Relaxed structures: Pm-3m HfRu(100) on P42/mnm SnO2(100)

3 cells of HfRu(100) on 2 of SnO2(100), with [010] along [001]; the film is strained by −0.4% and −1.6% in the plane and +0.7% along its normal. The learned potential PET-MAD placed the film on the substrate, for up to three pairs of terminations. DFT then relaxed up to 6 Å on each side of the interface, with the rest of the substrate held and the rest of the film rigid, and the same atoms of each slab alone.

The interface (12 Hf, 32 O, 12 Ru and 16 Sn atoms), relaxed in r2SCAN+rVV10:
72
Lattice="3.2048 0 0 0 9.5039 0 0 0 44.8" pbc="T T F"
O 3.204 1.725 6.534
O 3.204 6.477 6.534
Sn 1.601 2.321 7.568
Sn 1.601 7.073 7.568
O 0 3.425 8.427
O 0 8.177 8.427
O 1.601 0.973 9.085
O 1.601 5.725 9.085
Sn 3.203 0.005 9.97
Sn 3.203 4.757 9.97
O 1.601 3.822 10.877
O 1.601 8.574 10.877
O 0 1.451 11.429
O 0 6.203 11.429
Sn 1.602 2.376 12.342
Sn 1.602 7.128 12.342
O 0 3.3 13.265
O 0 8.052 13.265
O 1.602 0.923 13.794
O 1.602 5.676 13.794
Sn 0 0 14.718
Sn 0 4.752 14.718
O 1.602 3.828 15.641
O 1.602 8.58 15.641
O 0 1.452 16.17
O 0 6.204 16.17
Sn 1.602 2.376 17.094
Sn 1.602 7.128 17.094
O 0 3.3 18.017
O 0 8.052 18.017
O 1.602 0.923 18.546
O 1.602 5.676 18.546
Sn 0 0 19.47
Sn 0 4.752 19.47
O 1.601 3.856 20.441
O 1.6 8.608 20.438
O 3.198 1.466 20.936
O 3.198 6.215 20.921
Sn 1.597 2.378 21.843
Sn 1.593 7.121 21.83
O 3.202 3.235 22.875
O 3.19 7.969 22.863
O 1.563 0.838 23.243
O 1.592 5.617 23.26
Sn 3.16 0.031 24.224
Sn 3.184 4.773 24.237
O 2.139 2.435 25.621
O 1.611 7.157 26.703
Hf 0.562 2.423 26.831
Hf 0.025 5.615 27.214
Hf 0.021 8.717 27.199
Ru 1.659 0.782 28.722
Ru 1.657 4.058 28.733
Ru 1.655 7.173 28.913
Hf 0.067 2.422 30.302
Hf 0.062 5.563 30.447
Hf 0.063 8.789 30.441
Ru 1.672 0.858 31.995
Ru 1.672 3.989 31.997
Ru 1.668 7.177 32.012
Hf 0.065 2.425 33.645
Hf 0.065 5.593 33.645
Hf 0.065 8.761 33.645
Ru 1.669 0.839 35.192
Ru 1.669 4.007 35.192
Ru 1.669 7.175 35.192
Hf 0.069 2.423 36.913
Hf 0.069 5.591 36.913
Hf 0.069 8.759 36.913
Ru 1.67 0.838 38.238
Ru 1.67 4.006 38.238
Ru 1.67 7.174 38.238

The strained slab of Pm-3m HfRu(100) alone (12 Hf and 12 Ru atoms), relaxed in r2SCAN+rVV10:
24
Lattice="3.2048 0 0 0 9.5039 0 0 0 25.6" pbc="T T F"
Hf 0.086 2.466 7.408
Hf 0.08 5.62 7.389
Hf 0.081 8.779 7.411
Ru 1.679 0.87 8.907
Ru 1.675 4.036 8.9
Ru 1.674 7.207 8.902
Hf 0.072 2.451 10.611
Hf 0.07 5.622 10.611
Hf 0.071 8.792 10.61
Ru 1.675 0.87 12.191
Ru 1.675 4.038 12.189
Ru 1.675 7.205 12.189
Hf 0.072 2.454 13.843
Hf 0.072 5.622 13.843
Hf 0.072 8.79 13.843
Ru 1.675 0.868 15.39
Ru 1.675 4.036 15.39
Ru 1.675 7.204 15.39
Hf 0.075 2.452 17.112
Hf 0.075 5.62 17.112
Hf 0.075 8.788 17.112
Ru 1.676 0.867 18.436
Ru 1.676 4.035 18.436
Ru 1.676 7.203 18.436
